Relaxed point defects in SnP2O6 (Pbca)

Each is one defect in a periodic cell, named by the atoms that it adds and removes. Nearby atoms may have rearranged, and its site needn't be the most stable one. Unless it was free, the lattice is the bulk crystal's, which may come from another functional.

Se in place of one P atom (O96P31SeSn16, charge +1), loosely relaxed in HSE06:
144
Lattice="7.3286 -9.1096 0 -7.3286 -9.1096 0 0 0 -16.1622" pbc="T T T"
O -1.486 -15.102 -16.099
O -1.495 -6.035 -16.09
O 1.424 -12.448 -16.007
O -2.27 -10.547 -16.042
O -0.828 -3.137 -15.228
O 4.363 -7.682 -15.03
O -3.016 -7.649 -14.957
P 0.7 -2.796 -14.952
O -0.8 -12.243 -14.941
P 5.196 -11.383 -14.906
P 2.818 -7.341 -14.882
P -4.565 -7.325 -14.787
O 2.64 -5.861 -14.772
O 0.856 -1.316 -14.806
P -1.714 -15.861 -14.714
O 4.076 -12.334 -14.661
P 0.739 -11.845 -14.743
P -2.076 -11.333 -14.661
O 0.834 -10.351 -14.741
P -1.729 -6.756 -14.678
O 2.573 -14.967 -14.594
O -0.539 -16.752 -14.497
O -3.255 -12.234 -14.512
O -0.575 -7.669 -14.472
O 5.512 -10.368 -13.882
O 1.207 -3.646 -13.851
O -5.123 -8.237 -13.763
O 2.257 -8.177 -13.798
O -2.068 -14.874 -13.673
O -2.036 -5.736 -13.657
O -1.774 -10.363 -13.59
O 1.271 -12.553 -13.545
Sn -7.113 -9.173 -13.19
Sn 3.211 -4.548 -13.164
Sn 3.301 -13.582 -13.094
Sn 0.306 -9.082 -13.098
Sn -0.303 -13.657 -11.093
Sn -3.193 -9.049 -11.094
Sn 4.153 -8.854 -11.083
Sn -0.307 -4.5 -11.097
O 2.168 -10.205 -10.77
O 1.769 -14.944 -10.632
O -5.211 -10.303 -10.606
O 1.691 -5.723 -10.49
O -2.201 -3.45 -10.458
O -2.245 -12.726 -10.375
O -1.247 -8.084 -10.326
O 5.977 -7.839 -10.198
O 0.615 -12.064 -9.934
O 0.573 -3.043 -9.758
P 1.772 -11.157 -9.715
O -4.073 -7.686 -9.669
O 3.162 -7.626 -9.627
P -5.593 -11.253 -9.541
O -2.601 -10.37 -9.47
O 4.732 -10.224 -9.52
P -5.211 -6.742 -9.523
P 4.565 -11.702 -9.395
P 2.05 -6.662 -9.41
O -0.963 -5.722 -9.425
O 3.011 -12.043 -9.268
P -2.796 -11.841 -9.328
O -0.681 -14.708 -9.195
O -4.337 -12.162 -9.152
P -0.771 -7.192 -9.249
O 0.845 -16.697 -9.065
P -0.666 -16.201 -9.13
O 0.768 -7.492 -8.963
O 1.468 -10.312 -8.379
O 2.402 -14.971 -8.213
O -5.85 -10.448 -8.188
O 2.404 -5.824 -8.096
O -2.213 -3.064 -7.991
O -2.209 -12.284 -7.908
O -1.433 -7.647 -7.88
O -1.21 -16.649 -7.707
O -0.659 -10.505 -7.136
P 0.902 -10.768 -7.001
O -0.662 -1.408 -6.953
O 1.114 -12.27 -6.917
P -4.427 -6.298 -6.791
O -2.894 -5.929 -6.811
O 4.501 -5.888 -6.77
P 0.874 -1.79 -6.802
P 2.946 -6.29 -6.692
O 1.006 -3.27 -6.656
P -1.844 -11.432 -6.632
P 5.374 -11.394 -6.625
O -4.605 -7.758 -6.58
O 2.85 -7.773 -6.6
P -1.624 -6.864 -6.515
P -1.586 -15.897 -6.37
O 4.244 -10.447 -6.42
O -0.456 -5.965 -6.331
O -2.996 -10.598 -6.236
O -0.439 -14.973 -6.043
O 1.41 -9.975 -5.874
O 2.248 -14.508 -5.789
O -5.873 -10.06 -5.729
O -1.291 -12.364 -5.585
O 2.333 -5.478 -5.62
O -1.646 -3.267 -5.564
O -1.97 -7.83 -5.449
Sn 0.558 -13.396 -5.341
O 5.386 -7.769 -5.334
Sn -4.004 -9.107 -4.959
Sn 3.343 -9.111 -4.983
Sn 0.384 -4.495 -4.992
O 1.217 -12.866 -3.664
Sn -3.199 -4.967 -3.187
Sn 6.976 -9.222 -3.061
Sn -3.311 -13.753 -3.027
Sn -0.388 -9.313 -3.007
O 4.99 -10.254 -2.575
O 2.017 -3.377 -2.559
O -5.659 -7.963 -2.48
O 1.612 -7.99 -2.526
O -1.368 -14.725 -2.4
O -2.361 -10.176 -2.355
O -1.356 -5.736 -2.392
O 4.449 -12.589 -1.702
O 0.251 -11 -1.695
O 3.112 -6.093 -1.703
O 0.482 -1.535 -1.685
Se 1.493 -12.047 -1.613
O -4.226 -6.033 -1.624
P 4.334 -11.098 -1.548
O 2.788 -10.749 -1.507
P 1.978 -7.027 -1.464
P 1.645 -2.44 -1.475
O -2.734 -12.497 -1.381
O -0.965 -8.023 -1.378
O 6.329 -7.948 -1.439
P -5.36 -6.985 -1.413
P -0.855 -15.576 -1.303
P -2.889 -11.016 -1.251
P -0.826 -6.542 -1.257
O 0.684 -15.206 -1.1
O -4.429 -10.653 -1.08
O 0.697 -6.151 -1.076
O 4.898 -10.669 -0.136
O 2.253 -7.824 -0.116
O 1.376 -3.262 -0.143
O -5.124 -7.75 -0.045

Se in place of one P atom (O96P31SeSn16, charge -1), loosely relaxed in HSE06:
144
Lattice="7.3286 -9.1096 0 -7.3286 -9.1096 0 0 0 -16.1622" pbc="T T T"
O 1.324 -3.097 -15.951
O 5.33 -10.525 -15.947
O 0.63 -12.58 -15.73
O -1.941 -10.885 -15.595
O 4.296 -7.644 -15.542
O -3.02 -7.623 -15.421
P 2.775 -7.257 -15.286
P -1.716 -15.943 -15.149
P -4.513 -7.139 -15.148
P -1.657 -6.851 -15.092
O -0.587 -7.887 -14.992
O 2.669 -5.785 -15.034
O -4.527 -5.655 -14.969
O -0.615 -16.925 -14.941
O -0.737 -3.075 -14.597
P 5.349 -11.182 -14.518
P 0.815 -2.783 -14.487
P 0.614 -12.074 -14.312
O 4.144 -12.04 -14.314
O 0.88 -10.581 -14.242
O 2.25 -8.162 -14.237
O 1.049 -1.338 -14.208
O -2.018 -14.99 -14.059
P -2.102 -11.284 -14.059
O -5.101 -7.956 -14.064
O -1.858 -5.928 -13.958
O -3.353 -12.09 -13.912
O -0.906 -12.274 -13.8
O 5.635 -10.133 -13.509
O 1.365 -3.783 -13.543
O 1.425 -12.855 -13.309
O -1.924 -10.056 -13.254
Sn 0.266 -17.86 -13.184
Sn 3.45 -13.754 -13.17
Sn 0.336 -8.819 -13.242
Sn 3.322 -4.883 -13.149
Sn -0.232 -13.927 -11.122
Sn 3.993 -8.766 -11.067
Sn -3.329 -8.736 -11.111
Sn -0.272 -4.817 -11.118
O -5.308 -10.2 -10.879
O 2.039 -10.212 -10.847
O -2.196 -12.787 -10.748
O -2.168 -3.642 -10.686
O 1.757 -15.033 -10.312
O 1.729 -5.915 -10.307
O -1.368 -7.983 -10.173
O 5.92 -7.959 -10.162
O 0.563 -3.07 -10.174
O 0.564 -12.178 -10.125
O -2.607 -10.394 -9.967
P 1.72 -11.277 -9.873
O 4.715 -10.381 -9.878
P 1.711 -2.162 -9.911
P -2.792 -11.857 -9.765
O -4.343 -12.196 -9.678
P 4.54 -11.849 -9.695
O 2.993 -12.206 -9.638
O -4.228 -7.843 -9.303
O 3.091 -7.835 -9.328
O -0.873 -14.798 -9.175
P -5.325 -6.844 -9.181
P 1.999 -6.831 -9.178
O -0.888 -5.695 -9.199
P -0.834 -7.183 -9.051
P -0.838 -16.285 -9.043
O 0.67 -16.754 -8.818
O 0.675 -7.625 -8.781
O -5.83 -10.616 -8.479
O 1.534 -10.602 -8.445
O -2.284 -12.236 -8.315
O -2.294 -3.129 -8.246
O 2.259 -15.088 -7.866
O 2.299 -5.967 -7.876
O -1.532 -7.625 -7.711
O 5.808 -7.635 -7.698
O -0.668 -10.592 -7.368
O -0.672 -1.476 -7.323
P 0.841 -11.035 -7.098
P 0.839 -1.954 -7.121
P -1.997 -11.389 -6.998
O 0.855 -3.443 -6.977
O 0.89 -12.522 -6.941
P 5.33 -11.382 -6.935
O -3.087 -10.383 -6.847
O 4.238 -10.385 -6.772
O -3.003 -6.024 -6.517
O 4.351 -6.021 -6.503
P -4.555 -6.364 -6.423
P 2.798 -6.349 -6.423
P -1.713 -16.071 -6.27
P -1.733 -6.953 -6.284
O -4.735 -7.83 -6.225
O 2.605 -7.813 -6.228
O -0.552 -15.173 -6.025
O -5.888 -10.285 -6.021
O 1.385 -10.226 -5.988
O -0.577 -6.051 -6.029
O -1.742 -12.324 -5.882
O -1.727 -3.208 -5.822
O 2.176 -14.552 -5.435
O 2.2 -5.419 -5.443
O -2.047 -8.022 -5.315
O 5.297 -8.021 -5.292
Sn -3.971 -9.46 -5.082
Sn 0.233 -13.421 -5.044
Sn 3.315 -9.43 -5.02
Sn 0.221 -4.312 -5.04
Sn 0.029 -0.34 -3.07
Sn -3.391 -13.369 -3.004
Sn 3.783 -13.268 -2.983
Sn -0.286 -9.527 -2.925
O 1.592 -7.929 -2.915
O -1.497 -14.641 -2.755
O -5.466 -7.859 -2.797
O -1.533 -5.357 -2.663
O 5.752 -10.638 -2.282
O 1.798 -12.221 -2.184
O 2.051 -3.074 -2.167
O 3.059 -5.995 -2.107
O -1.114 -7.78 -1.971
O -0.944 -16.993 -1.944
O -2.123 -10.354 -1.865
P 1.9 -6.905 -1.896
O -4.207 -5.846 -1.868
P -5.323 -6.82 -1.76
P -0.856 -15.517 -1.747
P -0.929 -6.323 -1.722
O 0.666 -15.086 -1.643
O 0.629 -5.985 -1.644
O 3.478 -10.084 -1.439
P 4.73 -10.91 -1.227
O -6.444 -10.155 -1.188
O 4.418 -12.395 -1.14
O 0.647 -10.142 -1.119
O -2.724 -12.667 -1.048
P -5.517 -11.3 -1.003
Se 1.827 -11.28 -0.821
P -2.675 -11.195 -0.783
O -4.153 -10.693 -0.455
O 2.093 -7.615 -0.49
O -1.414 -15.142 -0.32
O -5.222 -7.521 -0.34
O -1.407 -5.992 -0.249

Se in place of one P atom (O96P31SeSn16, charge -2, atomic moments summing to 0.7 μB), loosely relaxed in HSE06:
144
Lattice="7.3286 -9.1096 0 -7.3286 -9.1096 0 0 0 -16.1622" pbc="T T T"
O -4.944 -7.536 -16.109
O -1.451 -15.054 -15.952
O -2.115 -10.548 -16.035
O 1.293 -12.505 -15.896
O -1.428 -5.951 -15.917
O -0.753 -3.048 -15.349
P 5.286 -11.232 -15.094
P 0.767 -2.73 -15.07
O 4.407 -7.643 -14.905
O 0.97 -1.256 -14.895
O 4.148 -12.154 -14.812
O 0.72 -10.294 -14.78
P 2.851 -7.335 -14.785
O -0.84 -12.229 -14.65
P 0.754 -11.819 -14.727
O -2.937 -7.518 -14.719
P -1.694 -15.802 -14.575
P -2.066 -11.266 -14.6
P -4.484 -7.17 -14.645
O 2.652 -5.86 -14.633
O -3.301 -12.113 -14.505
P -1.635 -6.628 -14.495
O 2.65 -14.824 -14.402
O -0.507 -16.665 -14.324
O -0.499 -7.561 -14.271
O 5.634 -10.259 -14.022
O 1.236 -3.601 -13.965
O 2.295 -8.211 -13.736
O -5.111 -8.121 -13.698
O -1.864 -10.216 -13.572
O -2.083 -14.822 -13.54
O -1.915 -5.585 -13.494
O 1.343 -12.284 -13.392
Sn -7.076 -9.224 -13.213
Sn 3.315 -13.218 -13.132
Sn 0.299 -9.163 -13.08
Sn 3.179 -4.424 -13.137
Sn -0.372 -13.555 -11.152
Sn 3.979 -9.223 -11.122
Sn -3.394 -9.142 -11.142
Sn -0.385 -4.442 -11.118
O 1.622 -14.844 -10.662
O 1.621 -5.786 -10.679
O -5.386 -10.395 -10.517
O 2.018 -10.373 -10.473
O -1.422 -8.158 -10.515
O 5.925 -8.192 -10.546
O -2.325 -12.623 -10.38
O -2.301 -3.552 -10.31
O 3.126 -7.683 -9.883
O -4.214 -7.627 -9.824
O -1.048 -14.959 -9.631
O 0.515 -12.254 -9.63
P 1.975 -6.773 -9.64
P -5.38 -6.727 -9.619
O -0.988 -5.835 -9.587
O 0.497 -3.172 -9.584
P -0.869 -16.43 -9.474
P -0.838 -7.313 -9.455
P 1.659 -11.332 -9.408
O 4.601 -10.352 -9.363
O -2.766 -10.32 -9.422
P 1.638 -2.23 -9.425
O 0.686 -16.753 -9.311
P -2.87 -11.804 -9.279
O 0.705 -7.677 -9.303
P 4.47 -11.834 -9.221
O -4.402 -12.204 -9.072
O 2.936 -12.216 -9.035
O 2.239 -6.008 -8.274
O 2.183 -15.073 -8.24
O -5.935 -10.512 -8.086
O 1.396 -10.514 -8.074
O -1.417 -7.76 -8.056
O 5.865 -7.793 -8.095
O -2.236 -12.253 -7.907
O -2.24 -3.186 -7.846
O -2.966 -6.073 -7.105
O 4.391 -6.068 -7.078
O -0.743 -10.571 -6.861
P 2.867 -6.466 -6.889
P -4.503 -6.43 -6.876
O -0.724 -1.503 -6.835
P -1.645 -16.066 -6.735
P 0.797 -10.933 -6.667
O -4.651 -7.906 -6.719
O 2.736 -7.941 -6.745
P -1.687 -6.941 -6.717
P 0.817 -1.866 -6.689
O -0.486 -15.16 -6.612
O 0.975 -3.344 -6.566
O 0.947 -12.406 -6.513
P -2.024 -11.464 -6.533
P 5.342 -11.517 -6.478
O -0.543 -6.012 -6.516
O -3.182 -10.534 -6.386
O 4.182 -10.623 -6.248
O 2.322 -14.687 -5.781
O 2.3 -5.622 -5.812
O 5.346 -7.904 -5.652
O -5.939 -10.13 -5.623
O 1.352 -10.039 -5.634
O -2.03 -7.896 -5.645
O -1.728 -12.417 -5.457
O -1.615 -3.397 -5.447
Sn -4.004 -9.097 -5.013
Sn 0.394 -4.74 -5.017
Sn 0.445 -13.812 -4.946
Sn 3.329 -9.105 -4.939
O 2.128 -12.618 -3.663
Sn -3.176 -4.759 -3.235
Sn 7.124 -8.985 -3.067
Sn -3.223 -13.777 -2.999
Sn -0.301 -9.065 -3.031
O 5.387 -10.149 -2.755
O 2.165 -3.247 -2.645
O 0.315 -10.991 -2.458
O 1.706 -7.684 -2.488
O -5.468 -7.726 -2.365
O -1.34 -14.75 -2.259
O -2.24 -10.006 -2.315
O -1.266 -5.675 -2.223
Se 1.431 -12.216 -2.12
O 4.581 -12.338 -1.884
P 4.453 -10.824 -1.761
O 3.088 -10.268 -1.797
O 0.685 -1.363 -1.779
P 1.791 -2.321 -1.553
O -2.567 -12.4 -1.486
O -4.218 -5.682 -1.492
O 3.189 -5.887 -1.449
O -0.869 -17.026 -1.259
P -2.729 -10.931 -1.271
P 2.051 -6.845 -1.325
P -5.243 -6.741 -1.293
O -0.81 -7.947 -1.161
P -0.781 -15.54 -1.139
O -4.274 -10.605 -1.065
P -0.739 -6.456 -1.09
O 0.724 -15.11 -0.922
O 0.778 -6.015 -0.847
O 5.095 -10.5 -0.288
O 1.45 -3.182 -0.257
O 2.326 -7.761 -0.045

Se in place of one P atom (O96P31SeSn16, charge -3), loosely relaxed in HSE06:
144
Lattice="7.3286 -9.1096 0 -7.3286 -9.1096 0 0 0 -16.1622" pbc="T T T"
O 2.364 -7.786 -16.113
O -4.928 -7.669 -16.132
O 1.647 -12.7 -15.982
O -1.5 -15.264 -15.783
O -1.431 -6.14 -15.791
O -0.687 -3.081 -15.65
P 0.818 -2.627 -15.48
O 0.878 -1.153 -15.229
P 5.294 -11.476 -15.139
O -3.014 -12.517 -14.903
P 1.045 -12.105 -14.799
P -1.78 -11.665 -14.839
O 0.916 -10.58 -14.786
O -0.537 -12.599 -14.732
O 4.375 -12.57 -14.729
O -2.929 -7.804 -14.72
O 4.352 -7.758 -14.652
P 2.792 -7.453 -14.626
P -4.459 -7.394 -14.649
P -1.752 -15.905 -14.357
P -1.606 -6.953 -14.442
O 2.562 -5.994 -14.408
O 1.43 -3.486 -14.436
O -0.493 -7.935 -14.348
O -4.589 -5.947 -14.329
O 5.64 -10.482 -14.086
O -0.582 -16.756 -14.009
O -1.757 -10.609 -13.795
O 2.202 -8.395 -13.66
O -5.13 -8.347 -13.734
O -2.152 -14.861 -13.392
O 1.593 -12.562 -13.443
O -1.833 -6.012 -13.332
Sn 3.193 -4.297 -13.297
Sn 0.254 -0.369 -13.299
Sn 0.265 -9.512 -13.108
Sn 3.468 -13.515 -13.02
Sn -0.507 -13.396 -11.107
Sn -3.492 -9.174 -11.088
Sn 3.889 -9.266 -10.991
Sn -0.585 -4.197 -11.046
O 1.526 -14.726 -10.769
O 1.409 -5.531 -10.787
O -1.518 -8.177 -10.591
O 1.878 -10.434 -10.41
O 5.823 -8.246 -10.43
O -5.572 -10.283 -10.342
O -2.528 -12.58 -10.224
O 2.938 -7.491 -10.249
O -4.279 -7.507 -9.968
O -2.47 -3.371 -10.019
O -1.148 -14.933 -9.784
P 1.845 -6.571 -9.821
O -1.223 -5.777 -9.789
P 1.872 -15.727 -9.736
P -0.967 -7.235 -9.592
P -0.931 -16.377 -9.476
O 0.38 -12.277 -9.476
O 0.586 -7.496 -9.455
O 0.639 -16.667 -9.431
O 0.333 -3.098 -9.435
P 1.479 -11.289 -9.269
O -2.915 -10.247 -9.312
P 1.444 -2.12 -9.252
P -3.051 -11.731 -9.135
O 4.36 -10.193 -9.063
O -4.587 -12.072 -8.885
P 4.279 -11.679 -8.917
O 2.748 -12.094 -8.736
O 2.225 -5.879 -8.467
O 2.096 -14.97 -8.361
O -1.523 -7.646 -8.172
O 1.088 -10.362 -8.061
O 5.938 -7.588 -8.022
O -6.205 -10.41 -7.926
O -2.412 -12.157 -7.768
O -2.439 -3.042 -7.551
O -3.077 -5.952 -7.224
O 4.339 -5.873 -7.189
O 2.875 -7.939 -7.144
P 2.863 -6.484 -7.099
P -4.621 -6.242 -6.957
O -0.551 -14.688 -6.785
O -0.996 -10.415 -6.769
P -1.793 -6.81 -6.841
P -1.63 -15.712 -6.737
O -4.815 -7.701 -6.697
O -0.658 -5.868 -6.662
P 0.574 -10.583 -6.571
P 0.667 -1.739 -6.467
O -0.893 -1.463 -6.478
P -2.23 -11.341 -6.406
O -3.413 -10.432 -6.296
O 0.946 -3.194 -6.31
O 0.879 -11.985 -6.174
P 5.195 -11.52 -6.112
O 2.175 -5.744 -5.995
O 2.228 -14.397 -5.939
O 1.038 -9.455 -5.759
O -2.133 -7.757 -5.765
O 4.054 -10.687 -5.685
O -6.067 -9.904 -5.496
O 5.498 -7.423 -5.543
O -1.921 -12.258 -5.304
O -1.669 -3.499 -5.227
Sn -4.108 -8.879 -4.995
Sn 0.408 -4.866 -5.035
Sn 0.366 -13.623 -4.876
Sn 3.067 -9.12 -4.355
O 2.061 -12.825 -3.444
Sn -0.287 -8.758 -3.251
O 1.324 -10.166 -3.246
Sn -3.408 -4.893 -3.214
Sn -3.09 -14.189 -3.081
Sn 7.169 -9.031 -2.94
O 2.524 -3.419 -2.891
O 4.2 -9.933 -2.558
O -1.709 -10.305 -2.506
O -5.724 -10.211 -2.459
O 1.788 -7.567 -2.391
O -5.597 -7.524 -2.397
Se 1.49 -11.648 -2.2
O -1.367 -15.253 -2.121
O -1.277 -5.679 -2.085
O 4.53 -12.422 -2.047
O -0.88 -1.742 -2.047
O -2.132 -12.72 -1.851
P -5.093 -11.438 -1.933
P 4.958 -11.007 -1.834
P -2.24 -11.275 -1.521
O 3.197 -5.799 -1.25
O -4.233 -5.684 -1.325
O -3.762 -10.936 -1.221
O -0.728 -7.997 -1.174
P 2.079 -6.782 -1.171
P -5.293 -6.711 -1.202
P -0.734 -6.509 -1.006
O -0.645 -17.302 -0.876
P -0.749 -15.812 -0.903
O 0.681 -15.161 -0.681
O 0.773 -6.029 -0.688
O 1.436 -2.959 -0.718
O 4.738 -10.743 -0.243
O -1.614 -10.973 -0.111

Se in place of one P atom (O96P31SeSn16, atomic moments summing to 0.8 μB), loosely relaxed in HSE06:
144
Lattice="7.3286 -9.1096 0 -7.3286 -9.1096 0 0 0 -16.1622" pbc="T T T"
O -1.432 -15.082 -16.125
O -1.425 -6.074 -16.067
O 1.412 -12.483 -15.981
O -2.223 -10.571 -15.963
O -0.851 -3.123 -15.272
O 4.449 -7.712 -15.084
P 2.899 -7.378 -14.959
P 0.685 -2.843 -14.976
P 5.172 -11.374 -14.933
O -2.989 -7.646 -14.931
O 2.727 -5.891 -14.887
P -1.652 -15.869 -14.754
O -0.79 -12.272 -14.799
P 0.803 -11.882 -14.772
P -4.54 -7.33 -14.776
O 0.896 -1.377 -14.775
O 0.824 -10.364 -14.736
O -0.462 -16.747 -14.558
O 2.576 -14.979 -14.577
O 4.087 -12.328 -14.596
P -2.029 -11.345 -14.565
P -1.693 -6.764 -14.635
O -3.245 -12.209 -14.415
O -0.554 -7.692 -14.42
O 5.521 -10.313 -13.966
O 2.319 -8.186 -13.872
O 1.171 -3.752 -13.913
O -5.105 -8.261 -13.772
O -2.027 -14.912 -13.694
O -2 -5.728 -13.639
O 1.319 -12.485 -13.475
O -1.76 -10.336 -13.514
Sn -7.104 -9.178 -13.219
Sn 3.212 -4.623 -13.213
Sn 3.206 -13.541 -13.071
Sn 0.343 -9.152 -13.106
Sn -0.324 -13.655 -11.105
Sn -3.273 -8.932 -11.055
Sn 4.071 -8.932 -11.072
Sn -0.335 -4.53 -11.093
O 2.116 -10.301 -10.707
O -5.258 -10.256 -10.612
O 1.701 -14.904 -10.501
O 1.654 -5.771 -10.501
O -2.265 -12.674 -10.433
O -2.232 -3.498 -10.426
O -1.312 -8.026 -10.306
O 5.969 -7.997 -10.252
O 0.566 -12.139 -9.823
O 0.561 -3.038 -9.793
P 1.733 -11.238 -9.633
O 3.124 -7.66 -9.612
P 1.711 -2.126 -9.567
O -2.632 -10.325 -9.523
O 4.664 -10.282 -9.501
O -4.154 -7.643 -9.523
P -2.809 -11.798 -9.376
P 4.523 -11.761 -9.362
P -5.309 -6.714 -9.393
P 2.01 -6.695 -9.407
O -0.949 -5.695 -9.361
O -0.88 -14.792 -9.327
P -0.783 -16.274 -9.179
O -4.351 -12.135 -9.199
O 2.979 -12.135 -9.218
P -0.805 -7.174 -9.212
O 0.744 -16.693 -9.004
O 0.727 -7.528 -8.952
O 1.474 -10.386 -8.304
O -5.88 -10.458 -8.197
O 2.244 -14.962 -8.06
O 2.345 -5.835 -8.105
O -2.213 -12.238 -7.963
O -2.234 -3.095 -7.956
O -1.476 -7.633 -7.851
O 5.935 -7.582 -7.78
O -0.682 -10.474 -7.128
O -0.698 -1.4 -6.971
P 0.867 -10.751 -6.908
O -2.976 -5.941 -6.797
O 4.448 -5.838 -6.795
P 0.832 -1.809 -6.822
O 1.071 -12.229 -6.686
P -1.904 -11.377 -6.669
P -4.521 -6.261 -6.652
P 2.916 -6.267 -6.698
O 0.928 -3.296 -6.697
P 5.339 -11.38 -6.613
O 2.842 -7.748 -6.584
P -1.705 -6.861 -6.486
P -1.615 -15.855 -6.444
O -3.07 -10.502 -6.401
O 4.204 -10.434 -6.441
O -4.725 -7.713 -6.403
O -0.443 -14.93 -6.316
O -0.546 -5.953 -6.282
O 1.351 -9.833 -5.867
O -5.902 -10.114 -5.732
O 2.264 -14.429 -5.629
O -1.453 -12.275 -5.563
O 2.28 -5.455 -5.635
O -1.673 -3.219 -5.524
O -2.056 -7.834 -5.43
O 5.395 -7.67 -5.342
Sn 0.46 -13.398 -5.109
Sn 3.307 -9.107 -4.974
Sn 0.354 -4.484 -4.992
Sn -4.018 -9.171 -4.942
O 1.551 -12.079 -3.771
Sn -3.024 -5.066 -3.17
Sn 6.994 -9.215 -3.105
Sn -3.284 -13.68 -3.026
Sn -0.412 -9.337 -3.007
O 5.102 -10.32 -2.595
O 1.655 -7.97 -2.602
O 2.067 -3.275 -2.58
O -5.611 -7.98 -2.485
O -1.265 -14.591 -2.401
O -1.27 -5.921 -2.379
O -2.362 -10.182 -2.275
Se 1.469 -12.09 -2.014
O 0.27 -10.982 -1.786
O 2.85 -10.894 -1.781
O 3.154 -6.077 -1.764
O -2.709 -3.56 -1.726
O 0.529 -1.458 -1.661
P 4.386 -11.187 -1.625
O -4.162 -6.067 -1.638
O 6.313 -7.873 -1.544
P 2.048 -7.044 -1.52
P 1.673 -2.387 -1.459
P -5.305 -7.007 -1.417
P -0.8 -15.517 -1.34
O -2.739 -12.505 -1.314
P -2.866 -11.022 -1.158
O -0.835 -8.131 -1.243
P -0.733 -6.646 -1.187
O 0.747 -15.217 -1.123
O -4.404 -10.648 -0.966
O 0.775 -6.196 -1.04
O 4.797 -10.714 -0.173
O 2.382 -7.878 -0.211
O 1.347 -3.278 -0.186
O -5.08 -7.759 -0.045

Cr in place of one Sn atom (CrO96P32Sn15, atomic moments summing to 3.4 μB), loosely relaxed in r2SCAN+rVV10:
144
Lattice="7.3286 -9.1096 0 -7.3286 -9.1096 0 0 0 -16.1622" pbc="T T T"
O -2.239 -10.496 -16.104
O 5.037 -10.395 -16.115
O -1.459 -14.993 -15.99
O -1.495 -5.945 -15.995
O -0.726 -3.012 -15.248
O -0.759 -12.214 -15.066
P 0.855 -2.886 -15.009
P 0.778 -11.789 -14.932
O -2.96 -7.645 -14.885
O 4.44 -7.589 -14.876
P 5.444 -11.141 -14.765
O -6.049 -10.586 -14.792
O 0.87 -10.294 -14.849
P 2.864 -7.298 -14.791
P -4.501 -7.242 -14.834
P -2.044 -11.303 -14.733
O -4.618 -5.756 -14.695
O 2.67 -5.824 -14.675
P -1.716 -15.655 -14.553
O -3.229 -12.197 -14.573
P -1.69 -6.703 -14.603
O -0.517 -7.606 -14.405
O 4.286 -11.96 -14.307
O -0.508 -16.408 -14.149
Cr -6.95 -9.039 -14.022
O 1.211 -3.862 -13.958
O 6.006 -10.101 -13.859
O 1.393 -12.576 -13.835
O -5.18 -8.114 -13.84
O -1.701 -10.342 -13.658
O 2.299 -8.181 -13.741
O -2.159 -14.612 -13.6
O -2.027 -5.694 -13.569
Sn 3.311 -13.519 -13.066
Sn 0.327 -9.12 -13.096
Sn 3.212 -4.428 -13.091
Sn -3.382 -9.068 -11.152
Sn -0.336 -13.609 -11.143
Sn 4.072 -9.125 -11.139
Sn -0.339 -4.476 -11.115
O 1.645 -5.805 -10.666
O 1.673 -14.87 -10.612
O 2.024 -10.374 -10.603
O -5.349 -10.31 -10.587
O -2.291 -12.673 -10.459
O 5.995 -8.166 -10.483
O -1.386 -8.103 -10.505
O -2.303 -3.545 -10.431
O 3.164 -7.685 -9.794
O 0.496 -12.23 -9.688
O -4.148 -7.641 -9.712
O 0.496 -3.094 -9.674
P 1.998 -6.77 -9.597
O -0.971 -14.926 -9.54
P 1.664 -11.314 -9.515
O -2.709 -10.334 -9.515
P -5.32 -6.729 -9.541
O -0.953 -5.788 -9.508
P 1.661 -2.172 -9.513
P -0.802 -16.41 -9.403
P -2.846 -11.821 -9.379
O 4.615 -10.343 -9.427
P -0.822 -7.28 -9.408
P 4.476 -11.833 -9.323
O 0.744 -16.757 -9.207
O -4.39 -12.19 -9.186
O 0.724 -7.667 -9.229
O 2.935 -12.213 -9.135
O 2.22 -15.028 -8.178
O 1.424 -10.477 -8.171
O 2.25 -5.953 -8.243
O -5.884 -10.477 -8.146
O -2.228 -12.283 -7.992
O -1.439 -7.755 -8.024
O 5.915 -7.762 -8.012
O -2.229 -3.207 -7.948
O -0.733 -10.569 -6.966
O -2.939 -6.027 -7.005
O 4.405 -6.032 -7.033
O -0.72 -1.483 -6.958
P 2.863 -6.422 -6.86
P 0.811 -10.943 -6.786
P -4.483 -6.391 -6.802
P 0.826 -1.846 -6.767
P -1.651 -16.042 -6.667
O 0.954 -12.432 -6.66
O -4.635 -7.879 -6.678
O 2.737 -7.913 -6.75
P -1.665 -6.937 -6.669
P -2.007 -11.478 -6.63
P 5.344 -11.501 -6.593
O 0.982 -3.333 -6.646
O -0.487 -15.12 -6.495
O -3.177 -10.564 -6.45
O -0.495 -6.024 -6.499
O 4.174 -10.589 -6.402
O 2.301 -5.597 -5.761
O 2.305 -14.656 -5.706
O -5.965 -10.11 -5.672
O 1.366 -10.101 -5.698
O -1.668 -12.446 -5.559
O -2.007 -7.895 -5.59
O 5.332 -7.881 -5.58
O -1.628 -3.353 -5.522
Sn 3.315 -9.133 -5.056
Sn 0.364 -4.664 -5.055
Sn 0.332 -13.734 -5.05
Sn -4.008 -9.15 -5.041
Sn -3.303 -13.794 -3.045
Sn -0.38 -9.107 -3.042
Sn 6.986 -9.103 -2.989
Sn -3.274 -4.591 -3.038
O 2.039 -3.314 -2.675
O 2.011 -12.442 -2.579
O 1.632 -7.889 -2.451
O -5.677 -7.799 -2.517
O -2.301 -10.136 -2.415
O 5.006 -10.099 -2.429
O -1.402 -14.815 -2.322
O -1.347 -5.553 -2.292
O 0.461 -10.581 -1.713
O 0.507 -1.496 -1.672
O 3.117 -5.979 -1.579
O -4.182 -5.912 -1.612
P 1.638 -11.478 -1.517
P 1.678 -2.424 -1.544
O -2.685 -12.47 -1.446
O 4.598 -12.403 -1.389
P -5.327 -6.851 -1.432
P 1.992 -6.94 -1.37
P -2.843 -10.982 -1.323
P 4.44 -10.913 -1.323
O -1.013 -7.903 -1.343
O -0.878 -17.046 -1.194
P -0.817 -15.541 -1.168
O 2.894 -10.549 -1.161
P -0.84 -6.42 -1.199
O -4.394 -10.634 -1.14
O 0.717 -15.099 -1.013
O 0.703 -6.089 -0.946
O 1.432 -3.342 -0.256
O 1.395 -12.275 -0.15
O -5.029 -7.691 -0.104
O 2.327 -7.775 -0.046
